Relaxed structures from a DFT study of Cp adsorbed on Ir(111)

They can include metastable forms and reference structures, such as a clean host or a free molecule. Learned potentials proposed many of the starting structures, and made any amorphous part.

A slab (C5H5Ir96), relaxed in rev-vdW-DF2 with the first 64 atoms held:
106
Lattice="10.9144 0 0 -5.4572 9.4522 0 0 0 27.5" pbc="T T F"
Ir 1.364 0.788 6
Ir 4.093 0.788 6
Ir 6.822 0.788 6
Ir 9.55 0.788 6
Ir 0 3.151 6
Ir 2.729 3.151 6
Ir 5.457 3.151 6
Ir 8.186 3.151 6
Ir -1.364 5.514 6
Ir 1.364 5.514 6
Ir 4.093 5.514 6
Ir 6.822 5.514 6
Ir -2.729 7.877 6
Ir 0 7.877 6
Ir 2.729 7.877 6
Ir 5.457 7.877 6
Ir 0 0 8.228
Ir 2.729 0 8.228
Ir 5.457 0 8.228
Ir 8.186 0 8.228
Ir -1.364 2.363 8.228
Ir 1.364 2.363 8.228
Ir 4.093 2.363 8.228
Ir 6.822 2.363 8.228
Ir -2.729 4.726 8.228
Ir 0 4.726 8.228
Ir 2.729 4.726 8.228
Ir 5.457 4.726 8.228
Ir -4.093 7.089 8.228
Ir -1.364 7.089 8.228
Ir 1.364 7.089 8.228
Ir 4.093 7.089 8.228
Ir 0 1.575 10.456
Ir 2.729 1.575 10.456
Ir 5.457 1.575 10.456
Ir 8.186 1.575 10.456
Ir -1.364 3.938 10.456
Ir 1.364 3.938 10.456
Ir 4.093 3.938 10.456
Ir 6.822 3.938 10.456
Ir -2.729 6.301 10.456
Ir 0 6.301 10.456
Ir 2.729 6.301 10.456
Ir 5.457 6.301 10.456
Ir -4.093 8.665 10.456
Ir -1.364 8.665 10.456
Ir 1.364 8.665 10.456
Ir 4.093 8.665 10.456
Ir 1.364 0.788 12.684
Ir 4.093 0.788 12.684
Ir 6.822 0.788 12.684
Ir 9.55 0.788 12.684
Ir 0 3.151 12.684
Ir 2.729 3.151 12.684
Ir 5.457 3.151 12.684
Ir 8.186 3.151 12.684
Ir -1.364 5.514 12.684
Ir 1.364 5.514 12.684
Ir 4.093 5.514 12.684
Ir 6.822 5.514 12.684
Ir -2.729 7.877 12.684
Ir 0 7.877 12.684
Ir 2.729 7.877 12.684
Ir 5.457 7.877 12.684
Ir 0.005 0 14.902
Ir 8.192 0.012 14.893
Ir -1.357 2.385 14.921
Ir 1.363 2.365 14.893
Ir 4.102 2.363 14.894
Ir 6.835 2.377 14.91
Ir -2.721 4.725 14.926
Ir -0.017 4.715 14.913
Ir 2.731 4.722 14.901
Ir 5.479 4.722 14.908
Ir -4.071 7.076 14.918
Ir -1.375 7.069 14.915
Ir 1.357 7.079 14.898
Ir 4.108 7.082 14.898
Ir -2.722 9.442 14.894
Ir 0.003 9.45 14.897
Ir 8.199 1.528 17.059
Ir 0.033 1.554 17.079
Ir 2.745 1.57 17.079
Ir 5.46 1.559 17.079
Ir 1.402 3.923 17.075
Ir 4.091 3.925 17.077
Ir 6.8 3.917 17.148
Ir 0.05 6.316 17.052
Ir 2.741 6.297 17.077
Ir 5.43 6.318 17.061
Ir -4.083 8.683 17.077
Ir -1.349 8.682 17.072
Ir 1.379 8.658 17.078
Ir 4.097 8.657 17.078
Ir -1.327 3.908 17.265
Ir -2.728 6.326 17.263
C 7.313 4.214 19.194
C 8.69 3.64 19.273
C -1.258 4.702 19.314
C 7.509 5.695 19.272
C -2 5.994 19.309
H 8.871 2.64 19.668
H 6.737 6.354 19.672
H -1.578 6.9 19.746
H 6.536 3.768 19.826
H -0.265 4.612 19.754

A slab (C5H5Ir96), relaxed in rev-vdW-DF2 with the first 64 atoms held:
106
Lattice="10.9144 0 0 -5.4572 9.4522 0 0 0 27.5" pbc="T T F"
Ir 1.364 0.788 6
Ir 4.093 0.788 6
Ir 6.822 0.788 6
Ir 9.55 0.788 6
Ir 0 3.151 6
Ir 2.729 3.151 6
Ir 5.457 3.151 6
Ir 8.186 3.151 6
Ir -1.364 5.514 6
Ir 1.364 5.514 6
Ir 4.093 5.514 6
Ir 6.822 5.514 6
Ir -2.729 7.877 6
Ir 0 7.877 6
Ir 2.729 7.877 6
Ir 5.457 7.877 6
Ir 0 0 8.228
Ir 2.729 0 8.228
Ir 5.457 0 8.228
Ir 8.186 0 8.228
Ir -1.364 2.363 8.228
Ir 1.364 2.363 8.228
Ir 4.093 2.363 8.228
Ir 6.822 2.363 8.228
Ir -2.729 4.726 8.228
Ir 0 4.726 8.228
Ir 2.729 4.726 8.228
Ir 5.457 4.726 8.228
Ir -4.093 7.089 8.228
Ir -1.364 7.089 8.228
Ir 1.364 7.089 8.228
Ir 4.093 7.089 8.228
Ir 0 1.575 10.456
Ir 2.729 1.575 10.456
Ir 5.457 1.575 10.456
Ir 8.186 1.575 10.456
Ir -1.364 3.938 10.456
Ir 1.364 3.938 10.456
Ir 4.093 3.938 10.456
Ir 6.822 3.938 10.456
Ir -2.729 6.301 10.456
Ir 0 6.301 10.456
Ir 2.729 6.301 10.456
Ir 5.457 6.301 10.456
Ir -4.093 8.665 10.456
Ir -1.364 8.665 10.456
Ir 1.364 8.665 10.456
Ir 4.093 8.665 10.456
Ir 1.364 0.788 12.684
Ir 4.093 0.788 12.684
Ir 6.822 0.788 12.684
Ir 9.55 0.788 12.684
Ir 0 3.151 12.684
Ir 2.729 3.151 12.684
Ir 5.457 3.151 12.684
Ir 8.186 3.151 12.684
Ir -1.364 5.514 12.684
Ir 1.364 5.514 12.684
Ir 4.093 5.514 12.684
Ir 6.822 5.514 12.684
Ir -2.729 7.877 12.684
Ir 0 7.877 12.684
Ir 2.729 7.877 12.684
Ir 5.457 7.877 12.684
Ir 0.005 -0.001 14.901
Ir 8.191 0.012 14.897
Ir -1.363 2.382 14.913
Ir 1.362 2.363 14.893
Ir 4.105 2.363 14.894
Ir 6.834 2.382 14.914
Ir -2.724 4.72 14.926
Ir -0.015 4.709 14.921
Ir 2.731 4.722 14.902
Ir 5.48 4.714 14.918
Ir -4.079 7.072 14.908
Ir -1.369 7.07 14.91
Ir 1.357 7.078 14.893
Ir 4.106 7.08 14.898
Ir -2.724 9.444 14.894
Ir 0.003 9.45 14.897
Ir 8.198 1.524 17.051
Ir 0.032 1.55 17.075
Ir 2.742 1.564 17.079
Ir 5.449 1.553 17.072
Ir 1.399 3.921 17.079
Ir 4.082 3.92 17.077
Ir -2.721 6.33 17.148
Ir 0.047 6.313 17.059
Ir 2.737 6.301 17.078
Ir 5.43 6.316 17.06
Ir -4.083 8.673 17.077
Ir -1.349 8.67 17.078
Ir 1.377 8.655 17.078
Ir 4.103 8.656 17.077
Ir -1.319 3.921 17.265
Ir 6.8 3.925 17.263
C -2.721 5.737 19.195
C -1.974 3.463 19.314
C 7.451 3.461 19.31
C -1.536 4.831 19.275
C 7.009 4.828 19.273
H 6.877 2.643 19.746
H -0.579 5.172 19.671
H 6.053 5.166 19.675
H -1.399 2.648 19.753
H -2.724 6.633 19.826
